Relaxed structures from a DFT study of La in place of Hf paired with a vacancy of O at the 180° domain wall on (100) in polar orthorhombic (Pca21) HfO2

They can include metastable forms and reference structures, such as a clean host or a free molecule. Learned potentials proposed many of the starting structures, and made any amorphous part.

The defect with the wall at one place (Hf63LaO127, charge +1), relaxed in r2SCAN+rVV10:
191
Lattice="5.0433 5.0175 0 -5.0433 5.0175 0 0.0001 -0.3324 41.897" pbc="T T T"
O -1.278 3.926 0.125
O 3.765 3.926 0.126
O -3.837 6.112 0.507
O 1.206 6.112 0.507
Hf -0.215 2.44 1.162
Hf -0.215 7.458 1.162
Hf -2.694 4.756 1.498
Hf 2.349 4.756 1.498
O -1.025 5.838 2.101
O 4.018 5.838 2.101
O 1.077 3.381 2.506
O 1.077 8.399 2.506
O -1.456 3.41 2.73
O -1.456 8.428 2.731
O -3.479 5.76 3.207
O 1.565 5.76 3.207
Hf -0.2 4.755 3.775
Hf -0.2 9.773 3.775
Hf 2.333 2.393 4.104
Hf 2.333 7.411 4.104
O -0.918 1.403 4.659
O -0.918 6.421 4.659
O 1.072 3.756 5.136
O 1.072 8.773 5.136
O -1.447 3.758 5.337
O 3.597 3.758 5.338
O -3.421 6.412 5.842
O 1.622 6.412 5.843
Hf -0.192 2.383 6.386
Hf -0.192 7.4 6.386
Hf -2.709 4.722 6.715
Hf 2.334 4.722 6.715
O -0.89 5.701 7.253
O 4.153 5.701 7.253
O 1.085 3.34 7.76
O 1.085 8.358 7.76
O -1.441 3.34 7.95
O -1.441 8.358 7.95
O -3.416 5.691 8.462
O 1.627 5.691 8.462
Hf -0.18 4.692 8.994
Hf -0.18 9.71 8.994
Hf 2.339 2.36 9.324
Hf 2.339 7.377 9.324
O -0.899 1.353 9.871
O -0.9 6.37 9.871
O 1.08 3.708 10.375
O 1.08 8.726 10.374
O -1.435 3.705 10.578
O 3.608 3.705 10.578
O -3.423 6.359 11.055
O 1.62 6.359 11.054
Hf -0.18 2.316 11.606
Hf -0.18 7.334 11.606
Hf -2.711 4.681 11.935
Hf 2.332 4.681 11.935
O -0.937 5.675 12.518
O 4.106 5.675 12.517
O 1.092 3.302 12.976
O 1.092 8.32 12.975
O -1.428 3.283 13.207
O -1.428 8.3 13.206
O -3.53 5.717 13.614
O 1.512 5.718 13.613
Hf -0.145 4.628 14.218
Hf -0.145 9.644 14.216
Hf 2.342 2.3 14.544
Hf 2.343 7.316 14.543
O 3.741 5.949 15.221
O -1.301 5.951 15.223
O -3.787 3.75 15.581
O 1.257 3.752 15.585
O -1.242 3.482 15.817
O -1.242 8.499 15.816
O 1.324 1.291 16.194
O 1.325 6.307 16.194
Hf -2.329 4.937 16.823
Hf 2.716 4.938 16.824
Hf 0.154 7.626 17.148
Hf 0.156 2.613 17.152
O -1.49 1.51 17.799
O -1.492 6.523 17.806
O -3.601 3.944 18.187
O 1.444 3.948 18.2
O -1.079 3.936 18.428
O 3.965 3.932 18.42
O 0.954 1.56 18.894
O 0.947 6.578 18.898
Hf -2.321 2.549 19.433
Hf -2.317 7.566 19.43
Hf -4.847 4.913 19.757
Hf 0.193 4.918 19.768
O 3.436 5.886 20.349
O -1.595 5.906 20.376
O -3.596 3.535 20.81
O 1.451 3.531 20.836
O -1.068 3.515 21.024
O -1.069 8.522 21.017
O 0.911 0.872 21.529
O 0.918 5.872 21.552
Hf -2.335 4.869 22.045
Hf 2.727 4.872 22.032
Hf 0.209 2.555 22.372
Hf 0.182 7.551 22.385
O -1.588 1.536 22.932
O -1.602 6.515 23.024
O -3.609 3.879 23.409
O 1.468 3.903 23.49
O -1.081 3.921 23.632
O 3.964 3.911 23.596
O 0.935 1.543 24.143
O 0.865 6.555 24.206
Hf -2.322 2.507 24.61
Hf 2.743 2.535 24.681
Hf 0.238 4.78 25.015
Hf -4.897 4.917 24.962
O 3.443 5.928 25.574
O -1.531 6.017 25.934
O -3.557 3.561 25.968
O 1.438 3.324 26.104
O -1.148 8.646 26.145
O -1.085 3.477 26.201
O 1.026 5.588 26.72
O 0.86 0.78 26.811
Hf -2.46 4.675 27.23
Hf 2.755 4.858 27.339
Hf 0.192 2.535 27.638
La 0.126 7.383 27.553
O -1.623 1.561 28.212
O 1.43 3.86 28.752
O -3.584 3.95 28.809
O -1.076 4.014 28.788
O 3.849 3.759 28.985
O 0.959 1.517 29.366
O 1.007 6.474 29.522
Hf -2.34 2.561 29.972
Hf 2.559 2.63 30.156
Hf -4.883 4.848 30.302
Hf 0.163 4.887 30.313
O -1.626 5.908 30.66
O 3.426 5.884 30.849
O -3.641 3.495 31.369
O 1.381 3.546 31.436
O -1.113 3.534 31.509
O -1.119 8.569 31.592
O 0.921 0.894 31.983
O 0.837 5.853 32.092
Hf -2.369 4.867 32.591
Hf 2.679 4.916 32.646
Hf 0.152 2.538 32.974
Hf 0.162 7.556 32.95
O -1.677 6.572 33.404
O -1.651 1.572 33.458
O -3.611 3.924 33.965
O 1.424 3.904 33.996
O -1.1 3.905 34.147
O 3.94 3.896 34.174
O 0.861 1.534 34.65
O 0.867 6.573 34.675
Hf -2.354 2.539 35.243
Hf 2.688 2.525 35.227
Hf -4.877 4.857 35.566
Hf 0.174 4.864 35.56
O -1.65 5.844 36.057
O 3.395 5.853 36.068
O -3.62 3.485 36.59
O 1.427 3.476 36.587
O -1.092 3.497 36.781
O -1.094 8.511 36.787
O 0.898 0.83 37.252
O 0.895 5.842 37.257
Hf -2.355 4.854 37.845
Hf 2.688 4.85 37.845
Hf 0.179 2.488 38.176
Hf 0.177 7.504 38.178
O -1.59 1.492 38.703
O -1.591 6.51 38.703
O -3.611 3.842 39.192
O 1.432 3.841 39.194
O -1.099 3.865 39.414
O 3.944 3.864 39.417
O 1.006 1.406 39.809
O 1.005 6.425 39.811
Hf -2.373 2.496 40.45
Hf 2.669 2.496 40.452
Hf -4.851 4.809 40.788
Hf 0.192 4.809 40.789
O -1.224 1.141 41.403
O -1.224 6.158 41.403
O 1.258 3.322 41.797
O 1.259 8.34 41.796

The defect with the wall at one place (Hf63LaO127, charge +1), relaxed in r2SCAN+rVV10:
191
Lattice="5.0433 5.0175 0 -5.0433 5.0175 0 0.0001 -0.3324 41.897" pbc="T T T"
O -1.279 3.876 0.102
O 3.764 3.877 0.101
O -3.841 6.069 0.48
O 1.203 6.07 0.479
Hf -0.195 2.418 1.115
Hf -0.196 7.435 1.113
Hf -2.677 4.741 1.443
Hf 2.366 4.743 1.443
O -1.023 5.837 2.081
O 4.02 5.839 2.084
O 1.081 3.398 2.481
O 1.081 8.415 2.482
O -1.442 3.414 2.708
O -1.443 8.431 2.704
O -3.464 5.78 3.186
O 1.579 5.78 3.187
Hf -0.2 4.796 3.724
Hf 4.845 4.79 3.722
Hf 2.333 2.429 4.052
Hf 2.332 7.448 4.056
O -0.906 1.448 4.641
O -0.904 6.477 4.628
O 1.074 3.809 5.114
O 1.074 8.83 5.119
O -1.454 3.816 5.306
O 3.594 3.825 5.301
O -3.418 6.484 5.834
O 1.63 6.488 5.833
Hf -0.191 2.458 6.33
Hf -0.189 7.479 6.335
Hf -2.713 4.793 6.673
Hf 2.334 4.789 6.658
O -0.87 5.758 7.18
O 4.14 5.79 7.236
O 1.075 3.442 7.745
O 1.066 8.462 7.762
O -1.448 3.429 7.917
O -1.453 8.435 7.896
O -3.395 5.787 8.469
O 1.652 5.792 8.459
Hf -0.194 4.807 8.912
Hf 4.838 4.816 8.945
Hf 2.322 2.5 9.277
Hf 2.355 7.484 9.281
O -0.923 6.478 9.736
O -0.732 1.596 9.823
O 1.046 3.903 10.418
O 1.041 8.848 10.379
O 3.552 3.943 10.475
O -1.467 3.951 10.586
O 1.903 6.544 11.067
O -3.26 6.598 11.157
Hf -0.177 2.567 11.583
Hf -2.925 4.737 11.849
La -0.257 7.249 11.76
Hf 2.41 4.815 11.922
O -0.829 0.874 12.502
O 1.051 3.49 13.071
O -1.428 3.837 13.127
O 1.078 8.552 13.13
O 3.526 3.646 13.309
O 1.442 5.946 13.584
O -3.351 5.875 13.668
Hf 4.881 4.914 14.283
Hf -0.096 4.785 14.413
Hf 2.318 2.514 14.596
Hf 2.323 7.585 14.584
O -0.882 6.569 14.913
O -0.889 1.619 15.069
O -3.943 3.917 15.663
O 1.109 3.893 15.713
O -1.442 3.889 15.843
O 3.621 3.892 15.852
O 1.619 6.537 16.247
O 1.619 1.538 16.331
Hf -0.19 2.535 16.928
Hf -0.169 7.579 16.875
Hf -2.713 4.882 17.236
Hf 2.352 4.873 17.253
O -0.884 0.845 17.72
O -0.87 5.866 17.666
O 1.079 3.507 18.274
O 1.07 8.516 18.251
O -1.444 3.53 18.44
O 3.602 3.523 18.442
O 1.639 5.889 18.929
O -3.399 5.87 18.951
Hf -0.186 4.9 19.505
Hf 4.857 4.888 19.521
Hf -2.706 2.559 19.853
Hf 2.334 2.556 19.851
O -0.881 1.579 20.334
O -0.877 6.601 20.327
O -3.962 3.942 20.869
O 1.079 3.951 20.867
O -1.443 3.933 21.047
O 3.6 3.929 21.052
O 1.63 1.587 21.56
O 1.631 6.601 21.555
Hf -0.183 2.587 22.126
Hf -0.182 7.6 22.128
Hf -2.706 4.915 22.459
Hf 2.337 4.914 22.459
O -0.895 0.896 22.96
O -0.895 5.912 22.958
O 1.078 3.554 23.48
O 1.078 8.572 23.479
O -1.44 3.568 23.678
O 3.604 3.567 23.679
O -3.426 5.927 24.149
O 1.615 5.928 24.147
Hf -0.184 4.948 24.741
Hf 4.86 4.948 24.74
Hf -2.714 2.582 25.071
Hf 2.329 2.582 25.071
O -0.941 1.594 25.606
O -0.941 6.611 25.605
O -3.959 3.961 26.08
O 1.085 3.962 26.081
O -1.435 3.977 26.311
O 3.608 3.977 26.311
O 1.5 1.536 26.704
O 1.501 6.554 26.703
Hf -0.151 2.635 27.352
Hf -0.151 7.652 27.352
Hf -2.712 4.96 27.68
Hf 2.332 4.96 27.681
O -1.317 1.309 28.311
O -1.317 6.327 28.31
O 1.246 3.501 28.688
O 1.246 8.519 28.688
O -1.255 3.769 28.922
O 3.789 3.769 28.922
O -3.738 5.967 29.285
O 1.305 5.967 29.285
Hf -2.339 2.314 29.96
Hf -2.339 7.331 29.96
Hf -4.896 4.641 30.286
Hf 0.147 4.641 30.286
O -1.51 5.731 30.894
O 3.533 5.731 30.895
O 1.427 3.291 31.296
O 1.427 8.308 31.296
O -1.092 3.314 31.532
O -1.092 8.331 31.532
O -4.104 5.682 31.987
O 0.939 5.682 31.987
Hf -2.336 4.686 32.57
Hf 2.707 4.686 32.57
Hf 0.176 2.319 32.897
Hf 0.176 7.336 32.898
O -1.619 6.357 33.457
O 3.425 6.357 33.457
O -3.614 3.704 33.924
O 1.43 3.704 33.924
O -1.088 3.706 34.137
O 3.955 3.706 34.137
O 0.901 1.347 34.629
O 0.901 6.365 34.629
Hf -2.347 2.358 35.184
Hf -2.347 7.375 35.184
Hf -4.869 4.688 35.508
Hf 0.175 4.689 35.508
O -1.622 5.698 36.058
O 3.422 5.698 36.058
O -3.611 3.339 36.55
O 1.433 3.339 36.55
O -1.093 3.342 36.763
O -1.093 8.36 36.763
O 0.902 0.689 37.23
O 0.902 5.707 37.23
Hf -2.347 4.727 37.795
Hf 2.697 4.727 37.794
Hf 0.184 2.359 38.122
Hf 0.184 7.377 38.122
O -1.585 1.365 38.698
O -1.585 6.383 38.698
O -3.615 3.733 39.157
O 1.428 3.733 39.156
O -1.096 3.755 39.391
O 3.947 3.755 39.391
O 1.01 1.314 39.792
O 1.01 6.332 39.791
Hf -2.377 2.406 40.406
Hf 2.666 2.407 40.405
Hf -4.863 4.733 40.733
Hf 0.181 4.732 40.732
O -1.218 1.08 41.399
O -1.218 6.098 41.399
O 1.264 3.276 41.766
O 1.264 8.293 41.767

The defect with the wall at one place (Hf63LaO127, charge +1), relaxed in r2SCAN+rVV10:
191
Lattice="5.0433 5.0175 0 -5.0433 5.0175 0 0.0001 -0.3324 41.897" pbc="T T T"
O -1.271 3.91 0.117
O 3.772 3.91 0.117
O -3.831 6.094 0.502
O 1.213 6.094 0.502
Hf -0.206 2.423 1.142
Hf -0.206 7.441 1.142
Hf -2.685 4.739 1.479
Hf 2.358 4.739 1.479
O -1.017 5.823 2.097
O 4.026 5.823 2.097
O 1.086 3.365 2.496
O 1.086 8.382 2.496
O -1.446 3.393 2.722
O -1.446 8.41 2.722
O -3.469 5.741 3.202
O 1.575 5.741 3.202
Hf -0.19 4.739 3.756
Hf -0.19 9.756 3.756
Hf 2.344 2.377 4.085
Hf 2.344 7.394 4.085
O -0.909 1.384 4.655
O -0.909 6.401 4.655
O 1.082 3.736 5.128
O 1.082 8.754 5.128
O -1.435 3.741 5.33
O 3.608 3.741 5.33
O -3.41 6.394 5.838
O 1.634 6.394 5.838
Hf -0.18 2.363 6.368
Hf -0.18 7.381 6.368
Hf -2.698 4.703 6.697
Hf 2.345 4.703 6.696
O -0.879 5.683 7.25
O 4.164 5.683 7.249
O 1.096 3.322 7.754
O 1.097 8.34 7.752
O -1.429 3.319 7.943
O -1.429 8.336 7.943
O -3.404 5.671 8.458
O 1.639 5.67 8.458
Hf -0.168 4.672 8.976
Hf -0.168 9.691 8.976
Hf 2.35 2.342 9.308
Hf 2.351 7.357 9.307
O -0.887 1.332 9.867
O -0.89 6.346 9.869
O 1.091 3.687 10.371
O 1.091 8.703 10.365
O -1.422 3.686 10.571
O 3.62 3.687 10.57
O -3.409 6.34 11.053
O 1.635 6.338 11.052
Hf -0.167 2.296 11.59
Hf -0.168 7.313 11.587
Hf -2.698 4.659 11.916
Hf 2.345 4.659 11.921
O -0.924 5.656 12.523
O 4.122 5.654 12.513
O 1.105 3.278 12.978
O 1.108 8.296 12.96
O -1.414 3.261 13.199
O -1.413 8.276 13.194
O -3.503 5.688 13.616
O 1.526 5.691 13.619
Hf -0.138 4.606 14.203
Hf -0.127 9.616 14.196
Hf 2.361 2.278 14.53
Hf 2.359 7.295 14.529
O -1.264 5.94 15.249
O 3.764 5.92 15.218
O -3.779 3.725 15.557
O 1.272 3.74 15.588
O -1.231 3.452 15.81
O -1.235 8.459 15.803
O 1.354 1.286 16.188
O 1.37 6.3 16.214
Hf -2.328 4.907 16.813
Hf 2.745 4.909 16.798
Hf 0.184 2.603 17.138
Hf 0.147 7.58 17.141
O -1.424 1.454 17.81
O -1.475 6.452 17.892
O -3.619 3.915 18.132
O 1.457 3.946 18.221
O -1.084 3.919 18.404
O 3.961 3.909 18.379
O 1.007 1.548 18.871
O 0.933 6.559 18.924
Hf -2.324 2.532 19.373
Hf -2.298 7.574 19.452
Hf -4.921 4.981 19.71
Hf 0.224 4.833 19.77
O 3.47 5.995 20.385
O -3.574 3.609 20.706
O -1.513 6.069 20.724
O 1.413 3.371 20.841
O -1.164 8.696 20.921
O -1.101 3.528 20.97
O 1.043 5.651 21.453
O 0.87 0.832 21.561
Hf -2.475 4.715 21.989
Hf 2.75 4.905 22.113
La 0.115 7.424 22.316
Hf 0.182 2.577 22.393
O -1.616 1.599 22.991
O 1.421 3.899 23.504
O -3.593 3.989 23.568
O -1.084 4.06 23.553
O 3.842 3.802 23.754
O 0.959 1.555 24.124
O 1.008 6.51 24.279
Hf -2.344 2.605 24.737
Hf 2.55 2.67 24.918
Hf -4.891 4.893 25.066
Hf 0.155 4.93 25.076
O -1.63 5.952 25.427
O 3.422 5.928 25.616
O -3.647 3.539 26.132
O 1.374 3.59 26.197
O -1.119 3.575 26.272
O -1.125 8.61 26.356
O 0.915 0.937 26.749
O 0.83 5.895 26.857
Hf -2.373 4.909 27.355
Hf 2.674 4.957 27.409
Hf 0.146 2.581 27.739
Hf 0.155 7.6 27.714
O -1.662 1.618 28.219
O -1.687 6.617 28.165
O -3.616 3.965 28.732
O 1.419 3.945 28.762
O 3.937 3.941 28.932
O -1.104 3.95 28.905
O 0.846 1.578 29.422
O 0.851 6.618 29.447
Hf -2.359 2.579 30.003
Hf 2.684 2.565 29.987
Hf -4.885 4.899 30.334
Hf 0.165 4.906 30.328
O -1.673 5.872 30.809
O 3.372 5.88 30.819
O -3.626 3.519 31.359
O 1.42 3.51 31.356
O -1.097 3.526 31.525
O -1.099 8.54 31.531
O 0.863 0.853 32.049
O 0.861 5.865 32.053
Hf -2.359 4.876 32.602
Hf 2.684 4.872 32.602
Hf 0.164 2.542 32.94
Hf 0.163 7.558 32.941
O -1.657 1.552 33.433
O -1.658 6.57 33.433
O -3.617 3.902 33.969
O 1.426 3.902 33.971
O -1.1 3.895 34.145
O 3.943 3.893 34.147
O 0.867 1.538 34.657
O 0.866 6.556 34.659
Hf -2.35 2.516 35.213
Hf 2.692 2.516 35.215
Hf -4.869 4.852 35.544
Hf 0.174 4.852 35.544
O -1.644 5.837 36.059
O 3.399 5.837 36.059
O -3.613 3.472 36.577
O 1.43 3.472 36.578
O -1.088 3.481 36.772
O -1.088 8.498 36.773
O 0.901 0.814 37.248
O 0.901 5.831 37.248
Hf -2.35 4.839 37.825
Hf 2.693 4.839 37.826
Hf 0.184 2.477 38.156
Hf 0.184 7.494 38.156
O -1.583 1.477 38.697
O -1.583 6.495 38.697
O -3.604 3.826 39.183
O 1.439 3.826 39.183
O -1.093 3.852 39.406
O 3.951 3.852 39.406
O 1.011 1.393 39.804
O 1.011 6.411 39.804
Hf -2.366 2.48 40.431
Hf 2.677 2.479 40.431
Hf -4.844 4.794 40.769
Hf 0.2 4.794 40.769
O -1.218 1.124 41.398
O -1.218 6.141 41.398
O 1.265 3.307 41.787
O 1.265 8.325 41.786

The defect with the wall at one place (Hf63LaO127, charge +1), relaxed in r2SCAN+rVV10:
191
Lattice="5.0433 5.0175 0 -5.0433 5.0175 0 0.0001 -0.3324 41.897" pbc="T T T"
O -1.274 3.907 0.119
O 3.769 3.907 0.119
O -3.833 6.1 0.491
O 1.211 6.1 0.491
Hf -0.191 2.445 1.146
Hf -0.191 7.463 1.146
Hf -2.673 4.769 1.475
Hf 2.37 4.769 1.476
O -1.012 5.858 2.097
O 4.031 5.858 2.097
O 1.092 3.415 2.497
O 1.092 8.433 2.496
O -1.433 3.436 2.725
O -1.433 8.454 2.725
O -3.458 5.801 3.196
O 1.586 5.801 3.196
Hf -0.184 4.804 3.756
Hf 4.859 4.804 3.756
Hf 2.349 2.44 4.086
Hf 2.349 7.458 4.086
O -0.894 1.461 4.654
O -0.894 6.478 4.654
O 1.094 3.82 5.128
O 1.094 8.837 5.128
O -1.43 3.826 5.327
O 3.613 3.826 5.327
O -3.403 6.485 5.841
O 1.641 6.484 5.841
Hf -0.17 2.467 6.367
Hf -0.169 7.484 6.367
Hf -2.686 4.798 6.698
Hf 2.357 4.798 6.698
O -0.87 5.79 7.245
O 4.173 5.79 7.244
O 1.101 3.439 7.757
O 1.101 8.457 7.756
O -1.419 3.435 7.938
O -1.42 8.452 7.939
O -3.382 5.792 8.464
O 1.661 5.791 8.464
Hf -0.162 4.811 8.974
Hf 4.881 4.812 8.973
Hf 2.36 2.472 9.31
Hf 2.36 7.489 9.309
O -0.858 1.489 9.857
O -0.86 6.505 9.857
O -3.937 3.844 10.371
O 1.106 3.844 10.375
O -1.415 3.848 10.553
O 3.628 3.848 10.553
O -3.382 6.513 11.078
O 1.662 6.511 11.077
Hf -0.156 2.481 11.585
Hf -0.155 7.5 11.582
Hf -2.682 4.815 11.916
Hf 2.362 4.814 11.918
O -0.869 0.797 12.479
O -0.869 5.819 12.483
O 1.106 3.456 12.99
O 1.106 8.477 12.98
O -1.411 3.455 13.175
O -1.411 8.468 13.179
O -3.39 5.816 13.676
O 1.647 5.816 13.671
Hf -0.156 4.837 14.191
Hf 4.891 4.833 14.197
Hf 2.362 2.48 14.531
Hf 2.357 7.501 14.526
O -0.899 1.479 15.128
O -0.913 6.479 15.147
O -3.928 3.849 15.576
O 1.116 3.855 15.595
O -1.402 3.87 15.799
O 3.644 3.864 15.798
O 1.579 6.467 16.235
O 1.564 1.453 16.254
Hf -0.131 2.518 16.796
Hf -0.125 7.523 16.816
Hf -2.67 4.845 17.147
Hf 2.361 4.829 17.136
O -1.197 1.135 17.863
O -1.22 6.172 17.922
O 1.247 8.419 18.148
O 1.268 3.365 18.21
O -1.245 3.649 18.394
O 3.791 3.647 18.382
O 1.356 5.812 18.774
O -3.6 5.798 18.856
Hf -2.33 2.194 19.372
Hf -2.297 7.228 19.452
Hf 0.078 9.634 19.695
Hf 0.188 4.456 19.751
O 3.589 5.746 20.445
O 1.436 8.255 20.7
O 1.358 3.013 20.781
O -1.451 5.758 20.754
O -1.194 8.379 20.942
O -1.123 3.215 20.975
O 1.099 5.379 21.358
O -4.155 5.529 21.56
Hf -2.498 4.395 21.97
Hf 2.766 4.643 22.115
La 0.087 7.081 22.333
Hf 0.178 2.254 22.374
O 3.436 6.335 23.017
O 1.415 3.616 23.459
O -3.607 3.695 23.558
O -1.089 3.797 23.551
O -1.199 8.562 23.759
O 0.965 1.285 24.119
O 1.039 6.223 24.271
Hf -2.347 2.369 24.741
Hf 2.535 2.43 24.912
Hf 0.139 4.676 25.074
Hf 0.142 9.661 25.061
O -1.624 5.724 25.415
O 3.432 5.702 25.628
O 1.389 8.329 26.128
O 1.366 3.369 26.188
O -1.132 3.352 26.277
O -1.139 8.383 26.356
O 0.912 0.723 26.745
O 0.815 5.678 26.853
Hf -2.378 4.708 27.355
Hf 2.669 4.755 27.404
Hf 0.138 2.369 27.739
Hf 0.148 7.389 27.712
O -1.697 6.418 28.167
O 3.371 6.436 28.222
O -3.626 3.776 28.726
O 1.408 3.752 28.756
O -1.109 3.759 28.904
O 3.932 3.752 28.93
O 0.844 1.394 29.423
O 0.848 6.435 29.447
Hf -2.37 2.411 30.003
Hf -2.37 7.415 29.988
Hf -4.897 4.725 30.334
Hf 0.154 4.732 30.326
O -1.678 5.709 30.807
O 3.367 5.718 30.818
O 1.413 3.356 31.356
O 1.409 8.381 31.359
O -1.11 3.371 31.527
O -1.112 8.385 31.532
O 0.849 0.705 32.047
O 0.846 5.718 32.051
Hf -2.365 4.743 32.601
Hf 2.677 4.739 32.602
Hf 0.157 2.402 32.94
Hf 0.156 7.418 32.941
O -1.67 1.424 33.434
O -1.671 6.442 33.434
O -3.629 3.782 33.967
O 1.414 3.781 33.969
O -1.106 3.775 34.144
O 3.937 3.773 34.147
O 0.863 1.424 34.658
O 0.862 6.442 34.66
Hf -2.363 2.417 35.214
Hf 2.68 2.417 35.215
Hf -4.88 4.747 35.545
Hf 0.163 4.747 35.545
O -1.649 5.744 36.059
O 3.394 5.745 36.059
O -3.62 3.386 36.578
O 1.423 3.386 36.578
O -1.101 3.395 36.775
O -1.101 8.413 36.776
O 0.887 0.736 37.248
O 0.887 5.753 37.248
Hf -2.356 4.773 37.826
Hf 2.687 4.774 37.826
Hf 0.178 2.409 38.157
Hf 0.177 7.426 38.157
O -1.594 1.415 38.705
O -1.594 6.432 38.704
O -3.617 3.779 39.179
O 1.426 3.779 39.18
O -1.099 3.798 39.407
O 3.944 3.798 39.407
O 1.007 1.355 39.804
O 1.007 6.372 39.804
Hf -2.378 2.446 40.437
Hf 2.665 2.446 40.437
Hf -4.859 4.77 40.767
Hf 0.184 4.77 40.767
O -1.216 1.115 41.41
O -1.216 6.133 41.41
O 1.267 3.307 41.786
O 1.267 8.325 41.786

The defect with the wall at one place (Hf63LaO127, charge +1), relaxed in r2SCAN+rVV10:
191
Lattice="5.0433 5.0175 0 -5.0433 5.0175 0 0.0001 -0.3324 41.897" pbc="T T T"
O -1.284 3.895 0.115
O 3.759 3.895 0.115
O -3.84 6.085 0.489
O 1.203 6.085 0.489
Hf -0.204 2.424 1.141
Hf -0.204 7.442 1.141
Hf -2.681 4.746 1.473
Hf 2.362 4.746 1.473
O -1.013 5.827 2.098
O 4.031 5.827 2.098
O 1.094 3.375 2.491
O 1.094 8.393 2.491
O -1.435 3.402 2.72
O -1.435 8.42 2.72
O -3.456 5.758 3.197
O 1.587 5.758 3.197
Hf -0.175 4.752 3.754
Hf -0.175 9.769 3.754
Hf 2.365 2.389 4.084
Hf 2.365 7.407 4.084
O -0.881 1.405 4.655
O -0.881 6.422 4.655
O 1.111 3.759 5.125
O 1.111 8.776 5.125
O -1.408 3.764 5.326
O 3.635 3.764 5.326
O -3.376 6.418 5.842
O 1.667 6.418 5.842
Hf -0.144 2.395 6.367
Hf -0.144 7.413 6.367
Hf -2.657 4.731 6.699
Hf 2.386 4.73 6.698
O -0.832 5.71 7.247
O 4.211 5.71 7.247
O 1.139 3.356 7.756
O 1.139 8.373 7.756
O -1.385 3.352 7.936
O -1.385 8.369 7.936
O -3.342 5.704 8.47
O 1.701 5.704 8.47
Hf -0.117 4.714 8.975
Hf -0.118 9.732 8.974
Hf 2.409 2.38 9.312
Hf 2.409 7.397 9.312
O -0.807 1.393 9.856
O -0.807 6.41 9.856
O 1.156 3.741 10.377
O 1.156 8.759 10.378
O -1.362 3.744 10.55
O 3.682 3.744 10.55
O -3.313 6.406 11.089
O 1.729 6.407 11.088
Hf -0.097 2.366 11.585
Hf -0.098 7.384 11.583
Hf -2.618 4.702 11.921
Hf 2.428 4.704 11.923
O -0.785 5.683 12.472
O 4.263 5.68 12.474
O 1.179 3.326 12.991
O 1.178 8.344 12.995
O -1.343 3.323 13.164
O -1.343 8.34 13.165
O -3.297 5.672 13.706
O 1.743 5.675 13.7
Hf -0.078 4.689 14.19
Hf -0.075 9.702 14.198
Hf 2.452 2.349 14.53
Hf 2.444 7.375 14.535
O -0.774 1.359 15.096
O -0.774 6.378 15.095
O -3.845 3.716 15.615
O 1.193 3.705 15.599
O -1.324 3.725 15.784
O 3.73 3.717 15.784
O -3.286 6.372 16.32
O 1.755 6.368 16.299
Hf -0.059 2.345 16.797
Hf -0.053 7.353 16.811
Hf 2.446 4.663 17.128
Hf -2.572 4.688 17.162
O -0.756 5.672 17.735
O -0.8 0.678 17.751
O 1.218 3.295 18.206
O 1.232 8.319 18.228
O -1.276 3.302 18.387
O -1.308 8.273 18.401
O 1.768 5.64 18.869
O -3.308 5.686 18.953
Hf -0.027 4.648 19.434
Hf -0.061 9.708 19.401
Hf 2.539 7.314 19.727
Hf 2.452 2.364 19.775
O -0.587 1.266 20.545
O -1.062 6.059 20.484
O -3.761 3.74 20.779
O 1.186 3.653 20.844
O 3.697 3.794 20.907
O -1.268 3.556 20.991
O 1.684 6.256 21.274
O -3.04 6.602 21.922
Hf -2.526 4.686 22.071
Hf 2.572 4.8 22.247
La -0.056 7.33 22.245
Hf 0.058 2.434 22.306
O -1.542 1.379 23.102
O -3.723 3.95 23.512
O -1.184 3.913 23.539
O 1.267 3.862 23.499
O 3.735 3.671 23.77
O 0.739 1.519 24.188
O 0.939 6.392 24.156
Hf -2.439 2.502 24.712
Hf 2.399 2.545 24.872
Hf 0.001 -0.191 25.05
Hf 0.056 4.849 25.074
O -1.741 5.854 25.369
O 3.27 5.841 25.643
O 1.281 8.468 26.083
O 1.268 3.502 26.184
O -1.229 3.49 26.253
O -1.248 8.522 26.35
O 0.8 0.839 26.749
O 0.713 5.823 26.812
Hf -2.489 4.819 27.336
Hf 2.565 4.863 27.405
Hf 0.038 2.494 27.725
Hf 0.043 7.525 27.689
O -1.793 6.528 28.141
O -1.761 1.529 28.213
O -3.721 3.88 28.709
O 1.308 3.862 28.75
O -1.208 3.869 28.892
O 3.835 3.855 28.926
O 0.751 1.5 29.411
O 0.755 6.534 29.419
Hf -2.458 2.5 29.988
Hf 2.585 2.485 29.976
Hf -4.981 4.823 30.324
Hf 0.07 4.829 30.315
O -1.761 5.801 30.795
O 3.284 5.809 30.808
O 1.333 3.442 31.345
O -3.715 3.451 31.344
O -1.186 3.455 31.516
O -1.188 8.47 31.524
O 0.778 0.785 32.036
O 0.776 5.8 32.036
Hf -2.44 4.814 32.592
Hf 2.603 4.811 32.593
Hf 0.086 2.479 32.93
Hf 0.085 7.494 32.931
O -1.733 1.49 33.424
O -1.733 6.507 33.423
O -3.69 3.842 33.958
O 1.352 3.842 33.961
O -1.171 3.837 34.139
O 3.873 3.835 34.142
O 0.801 1.482 34.646
O 0.8 6.5 34.647
Hf -2.417 2.463 35.206
Hf 2.625 2.464 35.208
Hf -4.932 4.799 35.538
Hf 0.111 4.798 35.538
O -1.7 5.791 36.051
O 3.343 5.791 36.052
O -3.669 3.428 36.57
O 1.375 3.428 36.571
O -1.144 3.435 36.77
O -1.145 8.453 36.772
O 0.849 0.772 37.238
O 0.849 5.789 37.239
Hf -2.398 4.803 37.821
Hf 2.645 4.804 37.822
Hf 0.141 2.44 38.152
Hf 0.141 7.458 38.152
O -1.621 1.437 38.697
O -1.622 6.454 38.696
O -3.643 3.792 39.177
O 1.401 3.792 39.177
O -1.128 3.817 39.405
O 3.915 3.817 39.406
O 0.98 1.365 39.795
O 0.98 6.382 39.795
Hf -2.396 2.448 40.432
Hf 2.647 2.448 40.432
Hf -4.873 4.77 40.765
Hf 0.17 4.77 40.765
O -1.235 1.109 41.404
O -1.235 6.127 41.404
O 1.251 3.298 41.782
O 1.251 8.315 41.782
